Relaxed structures from a DFT study of the reaction Si-H* + GaMe3 → Si-GaMe2* + CH4 (ligand exchange on a hydrogen-ended surface) on Si(100)-(2×1), with one H on each dimer atom

They can include metastable forms and reference structures, such as a clean host or a free molecule. Learned potentials proposed many of the starting structures, and made any amorphous part.

A slab (C3GaH33Si56), relaxed in r2SCAN+rVV10 with the first 32 atoms held:
93
Lattice="10.8715 0 0 0 10.8715 0 0 0 27.5" pbc="T T F"
H 0.806 0.806 6.005
H 6.239 0.804 6
H 1.912 1.912 6.005
H 7.35 1.914 6
H 3.524 3.524 6.005
H 8.957 3.522 6
H 4.63 4.63 6.005
H 10.068 4.632 6
H 0.804 6.239 6
H 6.242 6.242 6.005
H 7.348 7.348 6.005
H 1.914 7.35 6
H 3.522 8.957 6
H 8.959 8.959 6.005
H 4.632 10.068 6
H 10.066 10.066 6.005
Si 0 0 6.928
Si 5.436 0 6.928
Si 2.718 2.718 6.928
Si 8.154 2.718 6.928
Si 0 5.436 6.928
Si 5.436 5.436 6.928
Si 2.718 8.154 6.928
Si 8.154 8.154 6.928
Si 4.077 1.359 8.287
Si 9.513 1.359 8.287
Si 1.359 4.077 8.287
Si 6.795 4.077 8.287
Si 4.077 6.795 8.287
Si 9.513 6.795 8.287
Si 1.359 9.513 8.287
Si 6.795 9.513 8.287
Si 8.131 0.023 9.645
Si 5.46 2.694 9.643
Si 10.848 2.741 9.644
Si 8.176 5.413 9.642
Si 2.696 5.458 9.643
Si 0.023 8.13 9.644
Si 5.413 8.178 9.643
Si 2.74 10.849 9.643
Si 1.359 1.359 10.917
Si 4.079 4.076 10.919
Si 6.794 6.794 10.916
Si 9.511 9.514 10.918
Si 6.795 1.359 11.088
Si 9.509 4.073 11.082
Si 1.36 6.795 11.082
Si 4.081 9.517 11.083
Si 0.001 0.001 12.233
Si 2.72 2.716 12.234
Si 5.44 5.433 12.234
Si 8.152 8.152 12.234
Si 5.434 0.005 12.491
Si 8.148 2.72 12.491
Si 10.87 5.431 12.478
Si 2.723 8.155 12.478
Si 9.597 1.292 13.729
Si 4.001 1.439 13.736
Si 1.432 4 13.72
Si 6.715 4.155 13.736
Si 4.155 6.722 13.719
Si 9.435 6.86 13.718
Si 6.861 9.429 13.731
Si 1.292 9.59 13.719
Si 0.517 2.211 14.95
Si 3.214 4.941 14.936
Si 10.386 8.64 14.931
Si 8.688 10.338 14.897
Si 2.213 0.503 14.952
Si 4.913 3.24 14.952
Si 7.651 5.941 14.951
Si 5.943 7.636 14.951
H 2.576 0.12 16.346
H 5.423 0.216 16.337
H 0.15 2.59 16.344
H 2.833 5.326 16.327
H 8.031 5.578 16.346
H 5.561 7.999 16.345
H 10.74 8.289 16.338
H 8.364 10.663 16.329
H 7.949 2.728 16.357
H 5.267 2.889 16.354
C 5.596 0.144 17.415
C 8.005 2.55 17.435
H 5.397 9.989 17.727
H 9.028 2.744 17.761
Ga 7.414 0.729 17.904
H 4.858 0.793 17.894
H 7.351 3.287 17.91
H 8.289 9.455 19.045
H 9.556 10.699 19.022
C 8.486 10.523 19.151
H 8.231 10.805 20.177

A slab (C3GaH33Si56), relaxed in r2SCAN+rVV10 with the first 32 atoms held:
93
Lattice="10.8715 0 0 0 10.8715 0 0 0 27.5" pbc="T T F"
H 0.806 0.806 6.005
H 6.239 0.804 6
H 1.912 1.912 6.005
H 7.35 1.914 6
H 3.524 3.524 6.005
H 8.957 3.522 6
H 4.63 4.63 6.005
H 10.068 4.632 6
H 0.804 6.239 6
H 6.242 6.242 6.005
H 7.348 7.348 6.005
H 1.914 7.35 6
H 3.522 8.957 6
H 8.959 8.959 6.005
H 4.632 10.068 6
H 10.066 10.066 6.005
Si 0 0 6.928
Si 5.436 0 6.928
Si 2.718 2.718 6.928
Si 8.154 2.718 6.928
Si 0 5.436 6.928
Si 5.436 5.436 6.928
Si 2.718 8.154 6.928
Si 8.154 8.154 6.928
Si 4.077 1.359 8.287
Si 9.513 1.359 8.287
Si 1.359 4.077 8.287
Si 6.795 4.077 8.287
Si 4.077 6.795 8.287
Si 9.513 6.795 8.287
Si 1.359 9.513 8.287
Si 6.795 9.513 8.287
Si 8.131 0.024 9.644
Si 5.46 2.696 9.643
Si 10.847 2.741 9.644
Si 8.177 5.41 9.642
Si 2.696 5.459 9.644
Si 0.024 8.131 9.644
Si 5.412 8.176 9.643
Si 2.739 10.848 9.643
Si 1.357 1.359 10.918
Si 4.08 4.078 10.918
Si 6.793 6.789 10.915
Si 9.514 9.515 10.918
Si 6.798 1.363 11.085
Si 9.511 4.076 11.086
Si 1.359 6.794 11.084
Si 4.074 9.512 11.081
Si 0 0.001 12.239
Si 2.719 2.717 12.228
Si 5.438 5.433 12.24
Si 8.155 8.147 12.223
Si 5.432 0.004 12.476
Si 8.151 2.723 12.494
Si 10.87 5.434 12.484
Si 2.718 8.153 12.486
Si 9.597 1.296 13.736
Si 4 1.437 13.72
Si 1.438 3.999 13.718
Si 6.718 4.156 13.744
Si 4.154 6.719 13.727
Si 9.432 6.868 13.722
Si 6.861 9.428 13.703
Si 1.286 9.589 13.729
Si 2.22 0.505 14.947
Si 4.921 3.223 14.95
Si 3.222 4.929 14.943
Si 5.942 7.653 14.945
Si 10.37 8.65 14.944
Si 8.666 10.345 14.895
Si 0.524 2.213 14.951
Si 7.646 5.953 14.955
H 2.605 0.128 16.339
H 0.172 2.604 16.345
H 8.202 2.702 16.304
H 5.273 2.832 16.345
H 2.837 5.305 16.336
H 5.565 8.048 16.334
H 10.727 8.281 16.345
H 8.216 10.678 16.291
H 8.029 5.598 16.351
C 8.246 2.706 17.399
H 0.063 0.338 17.64
H 9.086 3.341 17.684
H 7.323 3.166 17.756
H 5.967 0.141 18.091
Ga 8.444 0.868 18.09
C 10.235 0.139 18.455
H 10.21 9.935 18.636
H 6.985 9.703 18.721
C 6.838 10.784 18.709
H 10.646 0.619 19.348
H 6.603 0.226 19.731

A slab (C3GaH33Si56), relaxed in r2SCAN+rVV10 with the first 32 atoms held:
93
Lattice="10.8715 0 0 0 10.8715 0 0 0 27.5" pbc="T T F"
H 0.806 0.806 6.006
H 6.239 0.804 6
H 1.912 1.912 6.006
H 7.35 1.914 6
H 3.524 3.524 6.006
H 8.957 3.522 6
H 4.63 4.63 6.006
H 10.068 4.632 6
H 0.804 6.239 6
H 6.242 6.242 6.006
H 7.348 7.348 6.006
H 1.914 7.35 6
H 3.522 8.957 6
H 8.959 8.959 6.006
H 4.632 10.068 6
H 10.066 10.066 6.006
Si 0 0 6.928
Si 5.436 0 6.928
Si 2.718 2.718 6.928
Si 8.154 2.718 6.928
Si 0 5.436 6.928
Si 5.436 5.436 6.928
Si 2.718 8.154 6.928
Si 8.154 8.154 6.928
Si 4.077 1.359 8.287
Si 9.513 1.359 8.287
Si 1.359 4.077 8.287
Si 6.795 4.077 8.287
Si 4.077 6.795 8.287
Si 9.513 6.795 8.287
Si 1.359 9.513 8.287
Si 6.795 9.513 8.287
Si 8.13 0.025 9.644
Si 5.46 2.694 9.644
Si 10.848 2.741 9.643
Si 8.177 5.413 9.643
Si 2.696 5.458 9.643
Si 0.023 8.131 9.644
Si 5.413 8.178 9.643
Si 2.741 10.849 9.643
Si 1.359 1.36 10.916
Si 4.078 4.076 10.918
Si 6.794 6.795 10.916
Si 9.511 9.514 10.918
Si 6.795 1.359 11.087
Si 9.509 4.074 11.082
Si 1.36 6.794 11.082
Si 4.08 9.516 11.082
Si 0 0.001 12.232
Si 2.719 2.716 12.232
Si 5.438 5.435 12.232
Si 8.153 8.154 12.232
Si 5.434 0.005 12.49
Si 8.149 2.72 12.49
Si 10.87 5.431 12.477
Si 2.723 8.155 12.477
Si 9.596 1.293 13.729
Si 3.998 1.44 13.733
Si 1.432 3.999 13.717
Si 6.714 4.156 13.733
Si 4.155 6.722 13.717
Si 9.435 6.862 13.715
Si 6.861 9.43 13.728
Si 1.292 9.591 13.715
Si 2.212 0.503 14.947
Si 0.517 2.211 14.947
Si 4.913 3.241 14.945
Si 3.214 4.94 14.932
Si 7.651 5.943 14.947
Si 5.943 7.637 14.948
Si 10.386 8.639 14.927
Si 8.689 10.336 14.899
H 2.575 0.118 16.341
H 5.451 0.174 16.318
H 0.152 2.592 16.342
H 7.986 2.706 16.315
H 5.267 2.888 16.346
H 2.833 5.32 16.325
H 8.037 5.579 16.341
H 5.562 8.003 16.342
H 10.743 8.281 16.332
H 8.365 10.66 16.332
C 5.583 0.164 17.405
C 7.992 2.576 17.402
H 4.829 0.839 17.817
H 8.998 2.79 17.764
H 7.314 3.33 17.811
H 5.373 10.028 17.764
Ga 7.39 0.769 17.909
H 8.244 9.519 19.103
H 9.522 10.749 19.051
C 8.452 10.587 19.184
H 8.199 0.023 20.203

A slab (C2GaH29Si56), relaxed in r2SCAN+rVV10 with the first 32 atoms held:
88
Lattice="10.8715 0 0 0 10.8715 0 0 0 27.5" pbc="T T F"
H 0.806 0.806 6.005
H 6.239 0.804 6
H 1.912 1.912 6.005
H 7.35 1.914 6
H 3.524 3.524 6.005
H 8.957 3.522 6
H 4.63 4.63 6.005
H 10.068 4.632 6
H 0.804 6.239 6
H 6.242 6.242 6.005
H 7.348 7.348 6.005
H 1.914 7.35 6
H 3.522 8.957 6
H 8.959 8.959 6.005
H 4.632 10.068 6
H 10.066 10.066 6.005
Si 0 0 6.928
Si 5.436 0 6.928
Si 2.718 2.718 6.928
Si 8.154 2.718 6.928
Si 0 5.436 6.928
Si 5.436 5.436 6.928
Si 2.718 8.154 6.928
Si 8.154 8.154 6.928
Si 4.077 1.359 8.287
Si 9.513 1.359 8.287
Si 1.359 4.077 8.287
Si 6.795 4.077 8.287
Si 4.077 6.795 8.287
Si 9.513 6.795 8.287
Si 1.359 9.513 8.287
Si 6.795 9.513 8.287
Si 8.13 0.024 9.643
Si 5.459 2.695 9.643
Si 10.849 2.742 9.645
Si 8.178 5.41 9.642
Si 2.694 5.46 9.644
Si 0.023 8.132 9.642
Si 5.412 8.177 9.644
Si 2.742 10.848 9.643
Si 1.361 1.359 10.917
Si 4.076 4.076 10.917
Si 6.795 6.792 10.912
Si 9.512 9.513 10.916
Si 6.793 1.36 11.084
Si 9.513 4.078 11.087
Si 1.357 6.797 11.084
Si 4.075 9.514 11.086
Si -0.001 0.002 12.231
Si 2.72 2.718 12.234
Si 5.434 5.438 12.229
Si 8.151 8.152 12.226
Si 5.436 -0.001 12.486
Si 8.155 2.715 12.486
Si 10.87 5.443 12.488
Si 2.713 8.158 12.487
Si 9.583 1.27 13.725
Si 4.001 1.435 13.731
Si 1.434 4.002 13.722
Si 6.719 4.157 13.72
Si 4.152 6.721 13.723
Si 9.434 6.883 13.728
Si 6.884 9.44 13.714
Si 1.275 9.596 13.729
Si 2.205 0.514 14.948
Si 0.499 2.215 14.938
Si 4.929 3.233 14.94
Si 3.223 4.932 14.942
Si 7.643 5.948 14.939
Si 5.944 7.655 14.933
Si 10.347 8.684 14.95
Si 8.628 10.382 14.989
H 2.576 0.137 16.345
H 0.131 2.603 16.332
H 5.313 2.868 16.338
H 2.848 5.308 16.338
H 8.017 5.569 16.335
H 5.569 8.023 16.331
H 10.742 8.287 16.336
H 5.351 0.006 16.676
Ga 7.878 0.264 17.144
C 5.972 0.085 17.569
H 5.626 0.923 18.176
H 9.167 2.161 18.186
H 5.831 10.041 18.152
H 10.134 0.697 18.326
C 9.121 1.091 18.41
H 8.771 0.98 19.438

A slab (C2GaH29Si56), relaxed in r2SCAN+rVV10 with the first 32 atoms held:
88
Lattice="10.8715 0 0 0 10.8715 0 0 0 27.5" pbc="T T F"
H 0.806 0.806 6.005
H 6.239 0.804 6
H 1.912 1.912 6.005
H 7.35 1.914 6
H 3.524 3.524 6.005
H 8.957 3.522 6
H 4.63 4.63 6.005
H 10.068 4.632 6
H 0.804 6.239 6
H 6.242 6.242 6.005
H 7.348 7.348 6.005
H 1.914 7.35 6
H 3.522 8.957 6
H 8.959 8.959 6.005
H 4.632 10.068 6
H 10.066 10.066 6.005
Si 0 0 6.928
Si 5.436 0 6.928
Si 2.718 2.718 6.928
Si 8.154 2.718 6.928
Si 0 5.436 6.928
Si 5.436 5.436 6.928
Si 2.718 8.154 6.928
Si 8.154 8.154 6.928
Si 4.077 1.359 8.287
Si 9.513 1.359 8.287
Si 1.359 4.077 8.287
Si 6.795 4.077 8.287
Si 4.077 6.795 8.287
Si 9.513 6.795 8.287
Si 1.359 9.513 8.287
Si 6.795 9.513 8.287
Si 8.13 0.024 9.644
Si 5.459 2.695 9.643
Si 10.849 2.741 9.644
Si 8.178 5.409 9.642
Si 2.694 5.46 9.644
Si 0.023 8.132 9.643
Si 5.412 8.177 9.643
Si 2.742 10.848 9.643
Si 1.361 1.359 10.917
Si 4.076 4.076 10.918
Si 6.795 6.791 10.912
Si 9.512 9.513 10.917
Si 6.793 1.36 11.085
Si 9.513 4.076 11.087
Si 1.358 6.797 11.084
Si 4.076 9.513 11.085
Si 0 0.002 12.231
Si 2.719 2.717 12.235
Si 5.435 5.438 12.231
Si 8.151 8.152 12.226
Si 5.436 0 12.485
Si 8.155 2.715 12.488
Si 10.87 5.44 12.487
Si 2.714 8.157 12.487
Si 9.585 1.27 13.726
Si 4.001 1.435 13.731
Si 1.434 4.001 13.723
Si 6.719 4.156 13.722
Si 4.152 6.721 13.724
Si 9.434 6.881 13.726
Si 6.882 9.44 13.714
Si 1.278 9.595 13.728
Si 2.206 0.512 14.948
Si 0.5 2.213 14.94
Si 4.929 3.232 14.941
Si 3.223 4.931 14.942
Si 7.644 5.949 14.94
Si 5.944 7.656 14.934
Si 10.348 8.682 14.943
Si 8.63 10.379 14.984
H 2.579 0.135 16.345
H 0.128 2.598 16.335
H 5.309 2.866 16.339
H 2.847 5.307 16.338
H 8.018 5.572 16.337
H 5.571 8.03 16.333
H 10.741 8.287 16.331
H 5.422 0.013 16.817
Ga 7.974 0.174 17.193
C 6.076 0.126 17.681
H 5.793 1.028 18.227
H 10.311 0.329 18.265
H 5.908 10.146 18.346
H 9.433 1.85 18.4
C 9.333 0.763 18.473
H 9.042 0.525 19.498

A slab (C2GaH29Si56), relaxed in r2SCAN+rVV10 with the first 32 atoms held:
88
Lattice="10.8715 0 0 0 10.8715 0 0 0 27.5" pbc="T T F"
H 0.806 0.806 6.005
H 6.239 0.804 6
H 1.912 1.912 6.005
H 7.35 1.914 6
H 3.524 3.524 6.005
H 8.957 3.522 6
H 4.63 4.63 6.005
H 10.068 4.632 6
H 0.804 6.239 6
H 6.242 6.242 6.005
H 7.348 7.348 6.005
H 1.914 7.35 6
H 3.522 8.957 6
H 8.959 8.959 6.005
H 4.632 10.068 6
H 10.066 10.066 6.005
Si 0 0 6.928
Si 5.436 0 6.928
Si 2.718 2.718 6.928
Si 8.154 2.718 6.928
Si 0 5.436 6.928
Si 5.436 5.436 6.928
Si 2.718 8.154 6.928
Si 8.154 8.154 6.928
Si 4.077 1.359 8.287
Si 9.513 1.359 8.287
Si 1.359 4.077 8.287
Si 6.795 4.077 8.287
Si 4.077 6.795 8.287
Si 9.513 6.795 8.287
Si 1.359 9.513 8.287
Si 6.795 9.513 8.287
Si 8.13 0.024 9.644
Si 5.459 2.695 9.643
Si 10.849 2.741 9.644
Si 8.178 5.41 9.642
Si 2.694 5.46 9.644
Si 0.023 8.132 9.643
Si 5.412 8.177 9.643
Si 2.742 10.848 9.642
Si 1.362 1.359 10.917
Si 4.077 4.077 10.917
Si 6.795 6.792 10.913
Si 9.512 9.513 10.917
Si 6.793 1.36 11.085
Si 9.513 4.077 11.087
Si 1.358 6.797 11.084
Si 4.076 9.513 11.085
Si 0 0.002 12.231
Si 2.719 2.718 12.234
Si 5.435 5.438 12.231
Si 8.15 8.152 12.226
Si 5.436 0 12.485
Si 8.155 2.715 12.488
Si 10.87 5.441 12.487
Si 2.714 8.157 12.486
Si 9.585 1.27 13.725
Si 4.001 1.435 13.731
Si 1.434 4.002 13.722
Si 6.719 4.157 13.723
Si 4.152 6.721 13.724
Si 9.434 6.881 13.726
Si 6.882 9.441 13.714
Si 1.278 9.596 13.727
Si 2.206 0.513 14.947
Si 0.5 2.214 14.939
Si 4.929 3.231 14.942
Si 3.223 4.931 14.942
Si 7.643 5.95 14.94
Si 5.943 7.656 14.934
Si 10.349 8.683 14.944
Si 8.631 10.379 14.984
H 2.579 0.135 16.344
H 0.128 2.601 16.333
H 5.309 2.864 16.339
H 2.847 5.307 16.338
H 8.018 5.572 16.337
H 5.569 8.03 16.332
H 10.742 8.289 16.332
H 5.428 0.108 16.832
Ga 7.984 0.188 17.193
C 6.092 0.115 17.697
H 10.344 0.444 18.209
H 5.825 0.949 18.349
H 5.92 10.061 18.256
H 9.377 1.904 18.419
C 9.348 0.811 18.454
H 9.096 0.521 19.476

A slab (C2GaH29Si56), relaxed in r2SCAN+rVV10 with the first 32 atoms held:
88
Lattice="10.8715 0 0 0 10.8715 0 0 0 27.5" pbc="T T F"
H 0.806 0.806 6.006
H 6.239 0.804 6
H 1.912 1.912 6.006
H 7.35 1.914 6
H 3.524 3.524 6.006
H 8.957 3.522 6
H 4.63 4.63 6.006
H 10.068 4.632 6
H 0.804 6.239 6
H 6.242 6.242 6.006
H 7.348 7.348 6.006
H 1.914 7.35 6
H 3.522 8.957 6
H 8.959 8.959 6.006
H 4.632 10.068 6
H 10.066 10.066 6.006
Si 0 0 6.928
Si 5.436 0 6.928
Si 2.718 2.718 6.928
Si 8.154 2.718 6.928
Si 0 5.436 6.928
Si 5.436 5.436 6.928
Si 2.718 8.154 6.928
Si 8.154 8.154 6.928
Si 4.077 1.359 8.287
Si 9.513 1.359 8.287
Si 1.359 4.077 8.287
Si 6.795 4.077 8.287
Si 4.077 6.795 8.287
Si 9.513 6.795 8.287
Si 1.359 9.513 8.287
Si 6.795 9.513 8.287
Si 8.13 0.024 9.644
Si 5.459 2.695 9.643
Si 10.848 2.742 9.644
Si 8.178 5.412 9.643
Si 2.694 5.46 9.644
Si 0.022 8.131 9.643
Si 5.412 8.176 9.645
Si 2.744 10.848 9.642
Si 1.362 1.359 10.912
Si 4.077 4.077 10.917
Si 6.795 6.792 10.917
Si 9.512 9.513 10.917
Si 6.794 1.361 11.085
Si 9.512 4.078 11.085
Si 1.357 6.796 11.084
Si 4.077 9.512 11.087
Si 0.002 0.003 12.226
Si 2.716 2.719 12.23
Si 5.436 5.434 12.234
Si 8.152 8.154 12.23
Si 5.439 -0.001 12.487
Si 8.154 2.718 12.486
Si 10.868 5.44 12.486
Si 2.713 8.156 12.487
Si 9.585 1.271 13.714
Si 3.997 1.435 13.721
Si 1.433 4.002 13.722
Si 6.718 4.153 13.731
Si 4.152 6.72 13.722
Si 9.43 6.877 13.727
Si 6.885 9.442 13.725
Si 1.272 9.592 13.726
Si 2.205 0.511 14.939
Si 0.499 2.211 14.933
Si 4.922 3.226 14.941
Si 3.222 4.931 14.941
Si 7.641 5.948 14.947
Si 5.94 7.654 14.938
Si 10.343 8.677 14.945
Si 8.646 10.395 14.985
H 2.583 0.137 16.336
H 0.127 2.586 16.331
H 5.288 2.843 16.338
H 2.845 5.307 16.337
H 8.02 5.576 16.344
H 5.553 8.024 16.332
H 10.738 8.283 16.332
H 8.052 2.754 16.764
Ga 7.943 0.208 17.176
C 8.054 2.109 17.644
H 8.997 2.277 18.175
H 7.24 2.404 18.309
H 7.665 8.763 18.274
H 6.169 9.691 18.311
C 7.253 9.757 18.444
H 7.444 10.059 19.475

A slab (C2GaH29Si56), relaxed in r2SCAN+rVV10 with the first 32 atoms held:
88
Lattice="10.8715 0 0 0 10.8715 0 0 0 27.5" pbc="T T F"
H 0.806 0.806 6.005
H 6.239 0.804 6
H 1.912 1.912 6.005
H 7.35 1.914 6
H 3.524 3.524 6.005
H 8.957 3.522 6
H 4.63 4.63 6.005
H 10.068 4.632 6
H 0.804 6.239 6
H 6.242 6.242 6.005
H 7.348 7.348 6.005
H 1.914 7.35 6
H 3.522 8.957 6
H 8.959 8.959 6.005
H 4.632 10.068 6
H 10.066 10.066 6.005
Si 0 0 6.928
Si 5.436 0 6.928
Si 2.718 2.718 6.928
Si 8.154 2.718 6.928
Si 0 5.436 6.928
Si 5.436 5.436 6.928
Si 2.718 8.154 6.928
Si 8.154 8.154 6.928
Si 4.077 1.359 8.287
Si 9.513 1.359 8.287
Si 1.359 4.077 8.287
Si 6.795 4.077 8.287
Si 4.077 6.795 8.287
Si 9.513 6.795 8.287
Si 1.359 9.513 8.287
Si 6.795 9.513 8.287
Si 8.13 0.024 9.644
Si 5.459 2.694 9.643
Si 10.848 2.741 9.643
Si 8.177 5.412 9.643
Si 2.694 5.46 9.644
Si 0.022 8.131 9.643
Si 5.413 8.176 9.644
Si 2.744 10.847 9.642
Si 1.362 1.358 10.912
Si 4.077 4.077 10.917
Si 6.795 6.793 10.917
Si 9.512 9.513 10.917
Si 6.794 1.36 11.085
Si 9.511 4.077 11.084
Si 1.357 6.796 11.084
Si 4.079 9.512 11.086
Si 0.002 0.003 12.226
Si 2.716 2.719 12.23
Si 5.437 5.434 12.234
Si 8.152 8.154 12.232
Si 5.44 -0.001 12.489
Si 8.154 2.718 12.486
Si 10.868 5.438 12.485
Si 2.714 8.155 12.485
Si 9.584 1.27 13.714
Si 3.997 1.435 13.723
Si 1.433 4.002 13.723
Si 6.718 4.153 13.732
Si 4.152 6.719 13.721
Si 9.431 6.874 13.727
Si 6.885 9.442 13.73
Si 1.275 9.59 13.724
Si 2.204 0.509 14.939
Si 0.498 2.21 14.933
Si 4.922 3.225 14.943
Si 3.222 4.931 14.941
Si 7.642 5.947 14.949
Si 5.939 7.652 14.938
Si 10.346 8.675 14.94
Si 8.651 10.392 14.987
H 2.581 0.134 16.336
H 0.123 2.583 16.332
H 5.286 2.845 16.34
H 2.845 5.308 16.337
H 8.02 5.576 16.346
H 5.547 8.025 16.332
H 10.742 8.283 16.328
H 8.025 2.712 16.829
Ga 8.054 0.158 17.225
C 8.018 2.058 17.701
H 7.153 8.795 18.101
H 7.15 2.292 18.319
H 8.912 2.277 18.293
C 7.718 9.618 18.539
H 8.681 9.212 18.863
H 7.192 9.989 19.419
